Relaxed surfaces of CaFe3Ti4O12 (Im-3)

Miller indices refer to the conventional cell with roughly a = 7.5 Å. A slab's termination, or an adsorbate's site, needn't be the most stable one. Unless it was free, the lattice is the bulk crystal's, which may come from another functional.

A (110) slab (4 Ca, 12 Fe, 48 O and 16 Ti atoms), relaxed in r2SCAN with the first 32 atoms held:
80
Lattice="7.4523 0 0 0 10.5392 0 0 0 24.9547" pbc="T T F"
Ti 1.863 0 11.124
Ti 5.589 0 11.124
O 0 0.604 11.053
Fe 0 2.635 11.124
Fe 3.726 2.635 11.124
Ti 1.863 5.27 11.124
Ti 5.589 5.27 11.124
O 3.726 5.874 11.053
Fe 0 7.904 11.124
Fe 3.726 7.904 11.124
O 0 4.665 11.196
O 3.726 9.935 11.196
O 2.341 1.584 12.175
O 5.111 1.584 12.175
O 1.385 6.854 12.175
O 6.067 6.854 12.175
O 2.24 4.29 12.78
O 5.212 4.29 12.78
O 1.486 9.56 12.78
O 5.966 9.56 12.78
O 0 2.706 13.155
O 3.726 7.976 13.155
Fe 0 0 13.759
Ca 3.726 0 13.759
Ti 1.863 2.635 13.759
Ti 5.589 2.635 13.759
Ca 0 5.27 13.759
Fe 3.726 5.27 13.759
Ti 1.863 7.904 13.759
Ti 5.589 7.904 13.759
O 3.726 2.563 14.364
O 0 7.833 14.364
O 1.559 4.245 7.636
O 5.893 4.245 7.636
O 2.167 9.515 7.636
O 5.285 9.515 7.636
O 3.726 2.561 7.958
O 0 7.831 7.958
Fe 0 5.267 8.297
Fe 3.726 10.537 8.297
Ti 1.891 2.726 8.517
Ti 5.562 2.726 8.517
Ca 3.726 5.158 8.526
Ti 1.836 7.996 8.517
Ti 5.617 7.996 8.517
Ca 0 10.427 8.526
O 0 2.169 8.551
O 3.726 7.438 8.551
O 2.206 0.866 9.45
O 5.247 0.866 9.45
O 1.52 6.136 9.45
O 5.932 6.136 9.45
O 2.279 3.582 10.134
O 5.174 3.582 10.134
O 1.448 8.852 10.135
O 6.005 8.852 10.135
O 1.533 0.896 14.668
O 5.919 0.896 14.668
O 2.193 6.166 14.668
O 5.259 6.166 14.668
O 1.37 3.64 15.35
O 6.082 3.64 15.35
O 2.356 8.91 15.35
O 5.096 8.91 15.35
Ti 1.763 0.164 16.338
Ti 5.689 0.164 16.338
Ti 1.963 5.434 16.338
Ti 5.489 5.434 16.338
O 3.726 0.474 16.443
Fe 3.726 2.5 16.43
O 0 5.744 16.442
Fe 0 7.769 16.43
Fe 0 2.707 16.476
Fe 3.726 7.977 16.476
O 3.726 4.527 16.6
O 0 9.797 16.6
O 1.489 1.685 17.228
O 5.963 1.685 17.228
O 2.237 6.954 17.227
O 5.215 6.954 17.227

A (100) slab (4 Ca, 12 Fe, 48 O and 16 Ti atoms), relaxed in r2SCAN with the first 32 atoms held:
80
Lattice="7.4523 0 0 0 7.4523 0 0 0 29.9247" pbc="T T F"
O 0 2.24 11.714
O 0 5.212 11.714
Ca 0 0 13.099
Fe 3.726 0 13.099
O 2.24 1.385 13.099
O 5.212 1.385 13.099
Fe 0 3.726 13.099
Fe 3.726 3.726 13.099
O 2.24 6.067 13.099
O 5.212 6.067 13.099
O 0 2.24 14.484
O 0 5.212 14.484
O 2.341 3.726 14.585
O 5.111 3.726 14.585
Ti 1.863 1.863 14.962
Ti 5.589 1.863 14.962
Ti 1.863 5.589 14.962
Ti 5.589 5.589 14.962
O 1.385 0 15.339
O 6.067 0 15.339
O 3.726 1.486 15.44
O 3.726 5.966 15.44
Fe 0 0 16.825
Fe 3.726 0 16.825
O 1.486 2.341 16.825
O 5.966 2.341 16.825
Fe 0 3.726 16.825
Ca 3.726 3.726 16.825
O 1.486 5.111 16.825
O 5.966 5.111 16.825
O 3.726 1.486 18.211
O 3.726 5.966 18.211
Ti 1.812 1.621 7.731
O 3.523 1.798 7.725
O 3.929 5.654 7.725
Ti 5.64 5.831 7.731
O 5.932 0.061 8.029
O 1.52 7.391 8.029
Fe 3.726 0 9.05
O 1.391 2.355 9.331
O 6.061 5.097 9.331
Fe 0 0 9.387
Fe 0 3.726 9.397
Ca 3.726 3.726 9.397
O 6.027 2.465 9.451
O 1.426 4.987 9.451
O 3.699 1.463 10.577
O 3.753 5.989 10.577
O 1.368 0.008 10.88
O 6.085 7.444 10.88
Ti 5.619 1.874 11.121
Ti 1.833 5.578 11.121
Ti 1.907 1.836 11.309
Ti 5.546 5.616 11.309
O 2.365 3.701 11.599
O 5.087 3.751 11.599
O 6.091 0.025 18.325
O 1.361 7.427 18.325
Ti 5.633 1.89 18.616
Ti 1.819 5.563 18.616
Ti 1.893 1.852 18.804
Ti 5.56 5.6 18.804
O 2.359 3.734 19.045
O 5.094 3.718 19.045
O 7.425 2.263 19.347
O 0.027 5.189 19.347
Ca 0 0 20.528
Fe 3.726 0 20.527
O 2.3 1.261 20.473
Fe 3.726 3.726 20.537
O 5.152 6.192 20.473
O 5.118 1.371 20.594
O 2.335 6.082 20.594
Fe 0 3.726 20.875
O 2.206 3.665 21.895
O 5.246 3.787 21.895
O 7.25 1.928 22.199
Ti 5.538 2.105 22.193
Ti 1.914 5.348 22.193
O 0.203 5.524 22.199

A (211) slab (8 Ca, 24 Fe, 96 O and 32 Ti atoms), relaxed in r2SCAN with the first 62 atoms held:
160
Lattice="10.5392 0 0 0 12.9078 0 0 0 28.0541" pbc="T T F"
O 8.955 4.796 11.766
O 8.955 11.25 11.766
O 6.249 4.244 12.032
O 6.249 10.698 12.032
O 4.665 0.058 12.249
O 4.665 6.512 12.249
Fe 2.635 0 12.29
Fe 7.904 0 12.29
Ti 2.635 3.227 12.29
Ti 7.904 3.227 12.29
O 0.604 6.396 12.331
Fe 2.635 6.454 12.29
Fe 7.904 6.454 12.29
Ti 2.635 9.681 12.29
Ti 7.904 9.681 12.29
O 0.604 12.85 12.331
O 9.56 2.21 12.548
O 9.56 8.663 12.548
O 6.854 1.658 12.814
O 6.854 8.112 12.814
O 4.29 2.645 13.163
O 4.29 9.099 13.163
O 2.563 4.796 13.462
O 2.563 11.25 13.462
O 1.584 2.21 13.595
O 1.584 8.663 13.595
Ti 0 1.076 13.811
Ti 5.27 1.076 13.811
Ca 0 4.303 13.811
Fe 5.27 4.303 13.811
Ti 0 7.53 13.811
Ti 5.27 7.53 13.811
Ca 0 10.757 13.811
Fe 5.27 10.757 13.811
O 8.955 6.396 14.028
O 8.955 12.85 14.028
O 7.976 3.809 14.16
O 7.976 10.263 14.16
O 6.249 5.96 14.459
O 6.249 12.414 14.459
O 3.686 0.494 14.808
O 3.686 6.947 14.808
O 0.979 6.396 15.075
O 0.979 12.85 15.075
Fe 2.635 2.151 15.333
Fe 7.904 2.151 15.333
O 9.935 2.21 15.291
Ti 2.635 5.378 15.333
Ti 7.904 5.378 15.333
Fe 2.635 8.605 15.333
Fe 7.904 8.605 15.333
O 9.935 8.663 15.291
Ti 2.635 11.832 15.333
Ti 7.904 11.832 15.333
O 5.874 2.093 15.374
O 5.874 8.547 15.374
O 4.29 4.361 15.59
O 4.29 10.815 15.59
O 1.584 3.809 15.857
O 1.584 10.263 15.857
O 9.56 4.796 16.206
O 9.56 11.25 16.206
O 0.134 4.006 6.631
O 0.134 10.46 6.631
Ti 10.332 2.813 7.807
Ca 10.474 5.895 7.76
Ti 10.332 9.267 7.807
Ca 10.474 12.349 7.76
O 8.611 2.054 7.879
O 8.611 8.508 7.879
O 1.067 1.469 8.069
O 1.067 7.923 8.069
O 8.196 5.739 8.241
O 8.196 12.193 8.241
O 3.405 2.701 8.784
O 3.405 9.155 8.784
Fe 7.771 3.982 8.979
Fe 7.771 10.435 8.979
Ti 8.093 0.784 9.243
Ti 2.632 1.168 9.239
Fe 3.11 4.53 9.199
Ti 8.093 7.238 9.243
Ti 2.632 7.622 9.239
Fe 3.11 10.984 9.199
O 10.093 3.906 9.314
O 4.053 6.404 9.347
O 10.093 10.36 9.314
O 4.053 12.858 9.346
O 5.886 4.164 9.407
O 5.886 10.618 9.407
O 1.528 5.708 9.525
O 1.528 12.162 9.525
O 9.717 0.509 10.087
O 9.717 6.963 10.087
O 6.71 0.223 10.417
O 7.879 2.581 10.41
O 6.71 6.677 10.417
O 7.879 9.035 10.41
Ti 5.302 5.348 10.622
Ti 5.302 11.802 10.622
Fe 10.175 2.406 10.727
Fe 10.175 8.86 10.727
Ca 5.325 2.232 10.777
Ti 0.154 5.345 10.828
Ca 5.325 8.686 10.777
Ti 0.154 11.799 10.828
O 2.571 1.597 11.067
O 3.706 4.204 11.064
O 2.571 8.051 11.067
O 3.706 10.658 11.064
O 0.938 3.786 11.523
O 0.938 10.24 11.523
O 7.664 0.539 16.476
O 7.664 6.993 16.476
O 6.869 4.376 16.668
Ca 5.215 6.431 16.702
O 6.869 10.83 16.668
Ca 5.215 12.885 16.702
Ti 5.377 3.214 16.874
Ti 5.377 9.668 16.874
O 3.777 2.012 17.022
Ti 0.066 3.262 16.981
O 3.777 8.465 17.022
Ti 0.066 9.716 16.981
Fe 0.333 6.246 17.148
Fe 0.333 12.7 17.149
O 2.673 5.993 17.249
O 2.673 12.447 17.249
O 1.012 1.639 17.575
O 1.012 8.093 17.575
O 8.886 2.784 17.974
O 8.886 9.238 17.974
Fe 8.306 4.715 18.118
Fe 8.306 11.169 18.118
Ti 7.964 1.153 18.175
O 4.64 4.558 18.182
Ti 7.964 7.607 18.175
O 4.64 11.012 18.182
Ti 2.706 1.293 18.322
O 6.169 2.124 18.272
O 0.692 4.416 18.256
Ti 2.706 7.747 18.322
O 6.169 8.577 18.272
O 0.692 10.869 18.256
Fe 2.584 4.36 18.445
O 9.335 6.439 18.429
Fe 2.584 10.814 18.445
O 9.335 12.892 18.428
O 6.911 5.988 19.028
O 6.911 12.441 19.028
O 2.88 2.744 19.437
O 2.88 9.198 19.437
O 4.168 0.479 19.558
O 4.168 6.933 19.558
Ti 5.298 5.398 19.674
Ti 5.298 11.852 19.674
Fe 4.865 2.353 19.861
Fe 4.865 8.807 19.861
O 5.336 3.985 20.733
O 5.336 10.439 20.734

A (111) slab (6 Ca, 18 Fe, 72 O and 24 Ti atoms), relaxed in r2SCAN with the first 50 atoms held:
120
Lattice="10.5392 0 0 5.2696 9.1272 0 0 0 28.0444" pbc="T T F"
O 1.584 0.217 11.813
O 9.56 1.263 11.813
O 4.665 7.647 11.813
Ca 5.27 3.042 11.871
Fe 10.539 3.042 11.871
O 11.519 4.821 11.929
O 8.955 5.868 11.929
Fe 7.904 7.606 11.871
O 11.144 7.565 11.929
Fe 13.174 7.606 11.871
O 6.854 0.997 12.364
O 2.706 2.693 12.364
O 6.249 5.437 12.364
Ti 0 0 12.947
Ti 5.27 0 12.947
Ti 2.635 4.564 12.947
Ti 7.904 4.564 12.947
O 9.56 3.69 13.529
O 13.103 6.434 13.529
O 8.955 8.13 13.529
Fe 2.635 1.521 14.022
Fe 7.904 1.521 14.022
O 4.665 1.562 13.964
O 6.854 3.259 13.964
O 4.29 4.306 13.964
Fe 5.27 6.085 14.022
Ca 10.539 6.085 14.022
O 11.144 1.48 14.08
O 6.249 7.864 14.08
O 14.225 8.911 14.08
O 12.123 4.039 14.516
O 7.976 5.736 14.516
O 11.519 8.479 14.516
Ti 5.27 3.042 15.098
Ti 10.539 3.042 15.098
Ti 7.904 7.606 15.098
Ti 13.174 7.606 15.098
O 2.563 0.349 15.68
O 8.955 2.046 15.68
O 4.29 6.733 15.68
O 9.935 4.605 16.115
O 12.123 6.301 16.115
O 9.56 7.348 16.115
Ca 0 0 16.173
Fe 5.27 0 16.173
O 6.249 1.779 16.232
O 3.686 2.826 16.232
O 5.874 4.522 16.232
Fe 2.635 4.564 16.173
Fe 7.904 4.564 16.173
O 10.153 2.752 7.114
O 4.531 2.354 7.274
O 8.337 7.118 7.361
Fe 8.521 1.721 7.522
Ca 10.424 6.429 7.693
O 7.246 3.191 7.785
O 14.344 9.028 7.815
Fe 2.831 2.335 8.04
O 11.603 8.325 8.059
O 12.312 3.936 8.185
Ti 5.601 2.973 8.547
Ti 10.599 3.272 8.717
Ti 13.274 7.884 8.708
O 2.271 0.575 8.929
Ti 7.98 7.88 8.85
O 9.745 4.867 9.291
O 4.063 6.548 9.251
O 9.069 2.176 9.452
Fe 7.877 4.175 9.507
Fe 2.894 4.799 9.554
O 12.03 6.289 9.617
Fe 10.651 9.088 9.643
O 5.915 4.541 9.703
O 6.222 1.685 9.786
O 3.747 2.879 9.834
O 9.552 7.485 9.754
Ca 10.524 0.155 9.861
O 6.713 7.194 10.047
O 11.492 2.39 10.263
O 13.325 8.816 10.279
Ti 5.249 6.083 10.7
Ti 2.679 1.605 10.774
Ti 7.909 1.589 10.831
Ti 10.611 6.073 10.813
O 4.281 0.627 11.315
O 7.753 3.406 11.392
O 3.718 5.064 11.407
O 6.89 7.097 16.724
O 13.209 8.797 16.738
O 11.43 2.386 16.76
Ti 5.41 6.091 17.237
Ti 2.542 1.657 17.323
Ti 10.616 5.983 17.277
Ti 7.781 1.448 17.427
O 4.182 0.55 17.762
O 7.743 3.412 17.788
O 3.734 5.094 17.76
O 4.668 7.735 18.069
Ca 5.176 3.127 18.343
O 8.936 6.045 18.304
Fe 13.234 7.501 18.332
O 11.285 7.554 18.299
O 1.554 0.217 18.379
O 11.48 4.718 18.419
Fe 8.202 7.884 18.406
O 9.471 1.303 18.492
Fe 10.415 3.057 18.636
O 2.799 2.735 18.752
O 6.582 1.252 18.906
O 6.224 5.423 18.993
Ti 8.031 4.675 19.085
Ti 10.505 8.989 19.119
Ti 2.776 4.677 19.308
Ti 5.252 8.998 19.265
O 13.364 6.455 19.891
O 9.234 3.795 19.998
O 9.17 8.41 20.069
O 4.203 4.295 20.351
Fe 4.827 6.125 20.424
O 5.325 7.958 20.678
